Relaxed surfaces of NiTe4Pd6Bi4 (P3m1)

Miller indices refer to the conventional cell with roughly a = 4.2 Å, c = 22.3 Å. A slab's termination, or an adsorbate's site, needn't be the most stable one. Unless it was free, the lattice is the bulk crystal's, which may come from another functional.

A (0001) slab (8 Bi, 2 Ni, 12 Pd and 8 Te atoms, net moment 0.4 μB), relaxed in r2SCAN with the first 22 atoms held:
30
Lattice="4.1843 0 0 -2.0921 3.6237 0 0 0 56.5141" pbc="T T F"
Bi 0 2.416 12.899
Pd 0 0 14.354
Te 2.092 1.208 15.764
Pd 0 0 17.208
Bi 0 2.416 18.68
Pd 0 0 20.138
Bi 2.092 1.208 21.598
Pd 0 0 23.091
Te 0 2.416 24.497
Ni 0 0 25.816
Te 2.092 1.208 26.966
Te 0 2.416 29.548
Pd 0 0 30.792
Bi 2.092 1.208 32.237
Pd 0 0 33.742
Bi 0 2.416 35.217
Pd 0 0 36.673
Te 2.092 1.208 38.082
Pd 0 0 39.527
Bi 0 2.416 40.998
Pd 0 0 42.456
Bi 2.092 1.208 43.917
Te 0 2.416 7.264
Pd 0 0 8.464
Bi 2.092 1.208 9.899
Pd 0 0 11.419
Pd 0 0 45.413
Te 0 2.416 46.82
Ni 0 0 48.138
Te 2.092 1.208 49.26
